Relaxed point defects in Ba4GaSbO8 (Cmmm)

Each is one defect in a periodic cell, named by the atoms that it adds and removes. Nearby atoms may have rearranged, and its site needn't be the most stable one. Unless it was free, the lattice is the bulk crystal's, which may come from another functional.

Sb in place of one O atom (Ba24Ga6O47Sb7, charge +2, atomic moments summing to 0.6 μB), loosely relaxed in r2SCAN:
84
Lattice="0 0 -11.5888 8.7003 -6.5679 -5.7944 -8.7003 -6.5679 -5.7944" pbc="T T T"
Ba -0.018 -11.251 -20.128
O -0.011 -11.226 -17.478
Ba 5.515 -8.613 -17.375
O -2.886 -8.527 -17.388
Ba 0.035 -8.457 -17.413
O 2.844 -8.513 -17.383
Ba -5.79 -8.424 -17.365
Ga -2.773 -6.615 -17.365
Ga 2.847 -6.566 -17.374
O 7.11 -6.676 -15.865
O -1.393 -6.6 -15.908
O 4.329 -6.584 -15.877
O -7.188 -6.531 -15.905
O -4.302 -6.548 -15.87
O 1.421 -6.543 -15.909
Ba -0.091 -11.151 -14.906
O -5.804 -8.55 -14.502
Ba -2.895 -8.467 -14.462
O 0.005 -8.549 -14.502
Sb 0.006 -6.553 -14.508
Sb 5.724 -6.597 -14.458
Sb -5.773 -6.548 -14.497
O -5.751 -4.553 -14.467
O -0.006 -4.551 -14.513
Ba 2.869 -4.641 -14.462
O 5.814 -4.597 -14.52
O 5.726 -8.59 -14.429
Ba 2.843 -8.464 -14.421
Ba -2.838 -4.68 -14.411
O -7.207 -6.569 -13.074
O -4.391 -6.596 -13.057
O -1.416 -6.56 -13.089
O 7.193 -6.588 -13.081
O 1.408 -6.526 -13.085
O 4.357 -6.519 -13.045
Sb 0.598 -11.449 -11.852
Ba -5.807 -8.475 -11.58
O -2.892 -8.517 -11.578
O 2.93 -8.432 -11.571
Ba 5.873 -8.424 -11.585
Ba 0.006 -8.291 -11.596
Ga -2.929 -6.589 -11.582
Ga 2.919 -6.522 -11.572
Ba -5.783 -4.654 -11.615
O -2.933 -4.667 -11.586
Ba -0.007 -4.676 -11.586
O 2.899 -4.594 -11.582
Ba 5.726 -4.617 -11.603
O -0.046 -2.166 -11.58
Ga -0.502 -0.445 -11.509
O -4.388 -6.597 -10.103
O -1.425 -6.558 -10.084
O 7.19 -6.582 -10.114
O -7.212 -6.522 -10.088
O 1.408 -6.534 -10.089
O 4.37 -6.518 -10.111
O 5.724 -8.598 -8.753
O -0.001 -8.575 -8.71
Ba -2.905 -8.457 -8.685
Ba 2.855 -8.459 -8.727
Sb -0.002 -6.564 -8.677
Sb 5.746 -6.601 -8.698
Sb -5.769 -6.471 -8.688
Ba -2.847 -4.672 -8.732
Ba 2.882 -4.655 -8.697
O -0.009 -4.565 -8.662
O -5.739 -4.505 -8.737
O -5.905 -8.456 -8.576
O 5.837 -4.604 -8.647
Ba 0.022 -1.928 -8.628
O 7.118 -6.729 -7.261
O -1.404 -6.614 -7.273
O 1.411 -6.564 -7.271
O 4.336 -6.59 -7.287
O -4.362 -6.503 -7.272
O -7.247 -6.326 -7.238
O -2.66 -4.649 -5.796
Ba 0.033 -4.627 -5.794
O 2.924 -4.621 -5.792
Ba 5.612 -4.648 -5.8
O 0.021 -1.929 -5.794
Ga 0.005 -0.029 -5.842
Ba -5.11 -4.435 -5.699
Ba -0.005 -1.888 -2.941

Sb in place of one O atom (Ba24Ga6O47Sb7, charge +4, atomic moments summing to 0.7 μB), loosely relaxed in r2SCAN:
84
Lattice="0 0 -11.5888 8.7003 -6.5679 -5.7944 -8.7003 -6.5679 -5.7944" pbc="T T T"
Ba -0.078 -11.271 -20.199
O -0.023 -11.191 -17.354
Ba -5.817 -8.541 -17.381
O -2.944 -8.497 -17.407
Ba -0.051 -8.464 -17.436
Ba 5.945 -8.487 -17.193
Ga 2.91 -6.503 -17.223
O 2.856 -8.427 -17.148
O -7.344 -6.555 -15.972
O -1.457 -6.502 -16.048
O 1.357 -6.478 -16.002
O -4.469 -6.58 -15.922
O 7.232 -6.494 -15.892
O 4.364 -6.495 -15.823
O -0.11 -8.485 -14.65
Ba -3.024 -8.418 -14.647
Sb -0.064 -6.471 -14.629
Ba -2.928 -4.653 -14.64
O -0.044 -4.49 -14.631
Ba 0.016 -11.178 -14.534
O -5.883 -8.551 -14.521
O 5.778 -8.519 -14.451
Ba 2.82 -8.439 -14.468
Sb -5.903 -6.56 -14.525
O -5.867 -4.594 -14.495
Ba 2.834 -4.628 -14.463
Sb 5.769 -6.529 -14.425
O 5.765 -4.546 -14.43
O -1.582 -6.39 -13.294
O 1.308 -6.516 -13.185
O -7.287 -6.577 -13.088
O -4.503 -6.52 -13.108
O 7.149 -6.554 -13.007
O 4.339 -6.541 -13.014
Ba -0.601 -8.349 -12.046
O 2.86 -8.446 -11.72
Ga -3.258 -6.466 -11.707
Ga 2.907 -6.5 -11.664
Ba -0.047 -4.633 -11.696
Ba -5.923 -8.498 -11.612
Ga 8.635 -6.559 -11.571
O -0.054 -2.097 -11.588
Ga 0.013 -0.247 -11.585
Ba 5.791 -8.447 -11.528
O -3.034 -8.332 -11.525
Ba -5.974 -4.681 -11.519
O -2.878 -4.658 -11.461
O 2.826 -4.646 -11.506
Ba 5.771 -4.626 -11.547
O 0.661 -10.261 -11.106
O 1.22 -6.871 -10.424
Sb 1.658 -8.871 -10.124
O -7.266 -6.547 -10.089
O -4.465 -6.522 -10.099
O 7.208 -6.489 -10.039
O 4.356 -6.662 -9.933
O -0.267 -8.575 -9.014
Sb -0.088 -6.555 -8.75
O 0.044 -4.553 -8.825
O -5.867 -8.553 -8.681
Ba -3.022 -8.491 -8.659
Sb -5.866 -6.568 -8.675
Ba 2.893 -4.737 -8.663
O -5.857 -4.57 -8.677
Ba -3.003 -4.611 -8.656
Sb 5.862 -6.48 -8.59
O 5.799 -4.499 -8.623
Ba -0.034 -1.903 -8.629
O 6.023 -8.472 -8.494
Ba 3.543 -8.73 -7.868
O 1.4 -6.738 -7.5
O -4.415 -6.599 -7.316
O -1.493 -6.563 -7.341
O -7.284 -6.523 -7.21
O 4.529 -6.503 -7.09
O 7.339 -6.31 -7.113
Ga -2.921 -6.564 -5.857
Ba -5.693 -4.754 -5.874
Ba -0.031 -4.595 -5.882
O -2.945 -4.617 -5.849
O 2.883 -4.619 -5.824
O -0.074 -1.91 -5.772
Ba 5.702 -4.584 -5.708
Ba -0.007 -1.885 -2.933

Sb in place of one O atom (Ba24Ga6O47Sb7, charge +6, atomic moments summing to 0.7 μB), loosely relaxed in r2SCAN:
84
Lattice="0 0 -11.5888 8.7003 -6.5679 -5.7944 -8.7003 -6.5679 -5.7944" pbc="T T T"
O 2.49 -10.499 -20.79
Ba -0.182 -11.358 -20.141
O -0.05 -11.209 -17.361
Ba -5.812 -8.568 -17.427
O -2.954 -8.484 -17.428
Ba -0.021 -8.494 -17.375
Ba 5.862 -8.502 -17.222
O 2.913 -8.404 -17.195
Ga 2.923 -6.48 -17.126
O -1.424 -6.517 -16.085
O -7.347 -6.552 -15.972
O -4.532 -6.508 -15.898
O 1.378 -6.533 -15.923
O 7.199 -6.543 -15.865
O 4.336 -6.518 -15.757
Ba -2.987 -8.412 -14.674
Ba -2.913 -4.564 -14.711
O -0.159 -8.49 -14.57
Sb -5.94 -6.666 -14.572
Sb -0.083 -6.481 -14.602
O -0.038 -4.503 -14.617
Ba 0.031 -11.158 -14.457
O -5.842 -8.593 -14.465
O 5.75 -8.564 -14.417
Ba 2.793 -8.45 -14.412
Sb 5.733 -6.584 -14.38
Ba 2.818 -4.666 -14.375
O 5.722 -4.59 -14.354
O -1.659 -6.362 -13.347
O -7.258 -6.477 -13.167
O -4.601 -6.102 -13.227
O 1.238 -6.573 -13.086
O 7.118 -6.605 -12.963
O 4.301 -6.641 -12.929
Ba -0.684 -8.15 -11.947
Ga -3.348 -6.391 -11.813
O -3.149 -8.259 -11.732
Ba -0.04 -4.616 -11.68
Ba -5.945 -8.515 -11.579
O -0.037 -2.112 -11.57
Ga -0.004 -0.27 -11.584
O 2.987 -8.661 -11.513
Ba 5.841 -8.495 -11.495
Ga 8.6 -6.558 -11.478
Ga 3.017 -6.526 -11.484
Ba -6.022 -4.569 -11.496
Ba 5.788 -4.625 -11.501
O 0.499 -10.336 -11.353
O -2.828 -4.663 -11.444
O 2.803 -4.668 -11.432
Sb 1.567 -9.175 -10.276
O 1.534 -7.105 -10.212
O -4.488 -6.535 -10.179
O -7.285 -6.55 -10.105
O 7.235 -6.517 -10.002
O 4.403 -6.585 -9.939
O 0.131 -8.747 -8.92
O 0.059 -4.612 -8.885
O -5.848 -8.578 -8.72
Ba -3.046 -8.52 -8.709
Sb -5.861 -6.591 -8.734
Sb 0.048 -6.587 -8.735
O -5.841 -4.59 -8.714
Ba -2.969 -4.648 -8.728
Sb 5.907 -6.452 -8.555
Ba 2.953 -4.655 -8.61
O 5.858 -4.479 -8.61
Ba -0.092 -1.939 -8.633
O 5.95 -8.442 -8.457
Ba 3.323 -8.331 -8.053
O -1.441 -6.711 -7.452
O -4.371 -6.654 -7.396
O 1.4 -6.606 -7.363
O -7.258 -6.578 -7.228
O 4.568 -6.4 -7.065
O 7.365 -6.313 -7.083
Ba -5.614 -4.838 -5.996
Ga -2.821 -6.593 -5.936
O -2.882 -4.691 -5.932
Ba 0.014 -4.613 -5.854
O -0.037 -1.897 -5.801
O 2.881 -4.605 -5.731
Ba 5.711 -4.578 -5.659
Ba -0.011 -1.9 -2.903

Sb in place of one Ba atom (Ba23Ga6O48Sb7, charge +1), loosely relaxed in r2SCAN:
84
Lattice="0 0 -11.5888 8.7003 -6.5679 -5.7944 -8.7003 -6.5679 -5.7944" pbc="T T T"
Ba -0.001 -11.223 -20.36
Ga 0.009 -13.12 -17.385
O -0.011 -11.192 -17.383
Ba -5.777 -8.5 -17.387
O -2.884 -8.505 -17.386
Ba -0.011 -8.5 -17.386
O 2.888 -8.477 -17.387
Ba 5.804 -8.482 -17.386
Ga -2.921 -6.577 -17.386
O -7.206 -6.613 -15.896
O -4.387 -6.585 -15.897
O -1.422 -6.562 -15.902
O 4.385 -6.561 -15.895
O 7.205 -6.578 -15.892
O 1.425 -6.557 -15.846
Ba 2.909 -8.491 -14.58
O -5.792 -8.585 -14.464
O 0.045 -8.565 -14.489
O 5.782 -8.579 -14.481
Sb -5.803 -6.577 -14.484
Sb -0.042 -6.582 -14.496
Sb 5.796 -6.577 -14.488
Ba -2.923 -4.685 -14.489
Ba 2.907 -4.655 -14.519
O -5.818 -4.564 -14.511
O 5.757 -4.581 -14.461
Ba -0.001 -11.225 -14.41
Ba -2.89 -8.47 -14.428
O 0.039 -4.592 -14.438
O -7.229 -6.564 -13.079
O -1.407 -6.584 -13.059
O 4.344 -6.638 -13.063
O 7.192 -6.567 -13.074
O -4.397 -6.533 -13.085
O 1.32 -6.671 -12.935
O 0.036 -11.271 -11.59
Ba -5.794 -8.487 -11.592
O -3.05 -8.492 -11.59
O 2.618 -8.478 -11.598
Ba 5.89 -8.526 -11.594
Sb 0.617 -8.085 -11.601
Ga -2.89 -6.592 -11.59
Ga 3.066 -6.461 -11.592
Ba -5.808 -4.666 -11.592
O -2.884 -4.646 -11.589
Ba -0.081 -4.582 -11.591
O 2.898 -4.603 -11.588
Ba 5.881 -4.604 -11.592
O -0.027 -1.946 -11.59
Ga 0.002 -0.035 -11.591
O 1.316 -6.681 -10.25
O -7.23 -6.564 -10.103
O -1.413 -6.584 -10.116
O 4.343 -6.642 -10.121
O 7.191 -6.569 -10.109
O -4.399 -6.534 -10.097
Ba -2.89 -8.471 -8.751
O -5.793 -8.586 -8.719
O 0.038 -8.565 -8.677
O 5.782 -8.579 -8.701
Sb -5.804 -6.577 -8.697
Sb -0.042 -6.583 -8.686
Sb 5.795 -6.577 -8.695
Ba -2.924 -4.684 -8.692
Ba 2.907 -4.656 -8.663
O -5.818 -4.565 -8.673
O 0.042 -4.593 -8.749
O 5.758 -4.58 -8.725
Ba 0.002 -1.888 -8.687
Ba 2.906 -8.489 -8.602
O -7.206 -6.612 -7.286
O -4.387 -6.583 -7.285
O -1.421 -6.555 -7.275
O 1.427 -6.555 -7.337
O 4.384 -6.561 -7.287
O 7.204 -6.578 -7.291
Ga 2.93 -6.548 -5.798
Ba -5.842 -4.701 -5.798
Ba 0.012 -4.654 -5.797
O -2.904 -4.639 -5.793
O 2.879 -4.637 -5.795
Ba 5.912 -4.581 -5.798
O -0.05 -1.93 -5.796
Ba 0.003 -1.889 -2.903

Sb in place of one Ga atom (Ba24Ga5O48Sb7, charge +2), loosely relaxed in r2SCAN:
84
Lattice="0 0 -11.5888 8.7003 -6.5679 -5.7944 -8.7003 -6.5679 -5.7944" pbc="T T T"
Ba 0.001 -11.201 -20.19
O 0.002 -11.214 -17.386
Ba -5.703 -8.542 -17.383
O -2.914 -8.499 -17.387
Ba 0 -8.48 -17.38
O 2.913 -8.499 -17.386
Ba 5.703 -8.542 -17.381
O -7.267 -6.57 -15.949
O -4.411 -6.57 -15.905
O -1.416 -6.569 -15.899
O 1.418 -6.57 -15.898
O 4.412 -6.569 -15.904
O 7.268 -6.569 -15.947
Ba 0.001 -11.199 -14.584
O -5.835 -8.559 -14.514
O 0.001 -8.572 -14.489
O 5.838 -8.559 -14.513
Ba -2.889 -8.455 -14.481
Ba 2.894 -8.458 -14.481
Sb -5.794 -6.568 -14.484
Sb 0 -6.57 -14.486
Sb 5.796 -6.569 -14.484
Ba -2.889 -4.683 -14.482
Ba 2.894 -4.68 -14.482
O -5.835 -4.578 -14.514
O 0.003 -4.569 -14.488
O 5.839 -4.579 -14.513
O -7.219 -6.569 -13.093
O -4.394 -6.569 -13.078
O -1.413 -6.569 -13.073
O 1.415 -6.57 -13.074
O 4.395 -6.569 -13.078
O 7.222 -6.57 -13.093
O 0.003 -11.188 -11.592
Ba -5.794 -8.491 -11.587
O -2.914 -8.497 -11.592
Ba 0.001 -8.463 -11.587
O 2.915 -8.498 -11.593
Ba 5.796 -8.49 -11.587
Ga -2.902 -6.569 -11.59
Ga 2.903 -6.57 -11.59
Ba 0.001 -4.675 -11.586
Ba -5.794 -4.648 -11.586
O -2.914 -4.641 -11.591
O 2.917 -4.642 -11.592
Ba 5.797 -4.65 -11.587
O -0.002 -1.95 -11.593
O -7.22 -6.57 -10.087
O -4.394 -6.569 -10.103
O -1.414 -6.569 -10.106
O 1.415 -6.57 -10.107
O 4.395 -6.57 -10.102
O 7.222 -6.57 -10.087
O -5.837 -8.559 -8.664
O -0.001 -8.572 -8.686
O 5.837 -8.56 -8.662
Ba -2.893 -8.457 -8.704
Ba 2.891 -8.454 -8.703
Sb -5.794 -6.57 -8.697
Sb 0.001 -6.57 -8.695
Sb 5.795 -6.57 -8.698
Ba -2.892 -4.682 -8.703
Ba 2.892 -4.684 -8.703
O -5.837 -4.58 -8.662
O 0.001 -4.568 -8.686
O 5.837 -4.579 -8.663
Ba 0.002 -1.939 -8.6
O -4.412 -6.57 -7.275
O -1.416 -6.569 -7.281
O 1.416 -6.57 -7.28
O 4.414 -6.57 -7.274
O -7.267 -6.57 -7.234
O 7.268 -6.568 -7.234
Ga -2.882 -6.569 -5.796
Ga 2.884 -6.57 -5.795
Ba 0.002 -4.659 -5.792
Ba -5.701 -4.597 -5.793
O -2.912 -4.64 -5.797
O 2.915 -4.64 -5.797
Ba 5.703 -4.597 -5.791
O 0 -1.925 -5.798
Ga 0.001 -0.002 -5.795
Ba 0.001 -1.941 -2.994
Sb 0 -0.001 -0.001

Sb in place of one Ga atom (Ba24Ga5O48Sb7, charge +1, atomic moments summing to 0.9 μB), loosely relaxed in r2SCAN:
84
Lattice="0 0 -11.5888 8.7003 -6.5679 -5.7944 -8.7003 -6.5679 -5.7944" pbc="T T T"
Ba 0.001 -11.214 -20.2
O 0.002 -11.195 -17.384
Ba -5.715 -8.53 -17.386
O -2.903 -8.506 -17.384
Ba 0.001 -8.482 -17.385
O 2.904 -8.505 -17.384
Ba 5.715 -8.53 -17.384
O -7.219 -6.569 -15.901
O -4.387 -6.57 -15.902
O -1.413 -6.569 -15.903
O 1.414 -6.569 -15.903
O 4.385 -6.569 -15.899
O 7.222 -6.568 -15.902
Ba 0.002 -11.215 -14.567
O -5.807 -8.574 -14.488
O 0 -8.572 -14.498
O 5.806 -8.575 -14.488
Ba -2.891 -8.461 -14.481
Ba 2.893 -8.461 -14.481
Sb -5.78 -6.569 -14.47
Sb 0 -6.57 -14.491
Sb 5.781 -6.568 -14.469
Ba -2.89 -4.68 -14.482
Ba 2.892 -4.677 -14.481
O -5.805 -4.563 -14.488
O 0.002 -4.568 -14.497
O 5.808 -4.562 -14.487
O -7.217 -6.569 -13.073
O -4.38 -6.569 -13.066
O -1.416 -6.57 -13.082
O 1.416 -6.57 -13.081
O 4.382 -6.569 -13.065
O 7.218 -6.569 -13.071
O 0.003 -11.09 -11.59
Ba -5.795 -8.497 -11.591
O -2.906 -8.501 -11.589
Ba 0.001 -8.455 -11.589
O 2.907 -8.5 -11.589
Ba 5.796 -8.496 -11.592
Ga -2.899 -6.57 -11.59
Ga 2.9 -6.57 -11.589
Ba 0.001 -4.683 -11.59
Ba -5.794 -4.643 -11.59
O -2.905 -4.639 -11.589
O 2.908 -4.639 -11.589
Ba 5.796 -4.642 -11.591
O -0.002 -2.048 -11.589
O -7.216 -6.57 -10.109
O -4.38 -6.57 -10.115
O -1.414 -6.569 -10.099
O 1.418 -6.569 -10.098
O 4.382 -6.57 -10.113
O 7.218 -6.57 -10.107
O -5.806 -8.576 -8.694
O 0 -8.572 -8.683
O 5.806 -8.576 -8.694
Ba -2.89 -8.462 -8.698
Ba 2.891 -8.46 -8.697
Sb -5.78 -6.57 -8.71
Sb 0.002 -6.57 -8.689
Sb 5.782 -6.57 -8.709
Ba -2.891 -4.677 -8.698
Ba 2.892 -4.677 -8.698
O -5.804 -4.564 -8.693
O 0.001 -4.568 -8.682
O 5.808 -4.564 -8.694
Ba -0.001 -1.924 -8.612
O -7.22 -6.57 -7.278
O -4.384 -6.57 -7.281
O -1.412 -6.57 -7.277
O 1.415 -6.57 -7.276
O 4.388 -6.569 -7.279
O 7.221 -6.57 -7.278
Ga -2.884 -6.57 -5.796
Ga 2.886 -6.569 -5.795
Ba 0.001 -4.657 -5.796
Ba -5.714 -4.609 -5.797
O -2.902 -4.634 -5.795
O 2.904 -4.633 -5.795
Ba 5.716 -4.609 -5.795
O -0.001 -1.944 -5.795
Ga 0.001 -0.002 -5.795
Ba 0.001 -1.924 -2.978
Sb 0.001 -0.001 -0.001
